Relaxed surfaces of TiSnO3 (P-31c)

Miller indices refer to the conventional cell with roughly a = 5.1 Å, c = 14.4 Å. A slab's termination, or an adsorbate's site, needn't be the most stable one. Unless it was free, the lattice is the bulk crystal's, which may come from another functional.

A (0001) slab (12 O, 4 Sn and 4 Ti atoms), relaxed in r2SCAN:
20
Lattice="5.0746 0 0 -2.5373 4.3948 0 0 0 26.3229" pbc="T T F"
Sn 2.537 1.465 7.348
O 0.735 1.466 8.478
O -1.636 3.025 8.478
O 0.901 4.298 8.478
Ti 0 0 9.541
Ti 0 2.93 9.545
O -0.735 1.464 10.608
O 1.637 3.027 10.608
O -0.902 4.299 10.608
Sn 2.537 1.465 11.738
Sn 0 2.93 14.585
O 3.44 0.096 15.714
O 0.9 1.368 15.714
O 3.272 2.931 15.714
Ti 0 0 16.781
Ti 2.537 1.465 16.778
O 1.637 0.096 17.845
O 4.173 1.369 17.845
O 1.802 2.929 17.845
Sn 0 2.93 18.975
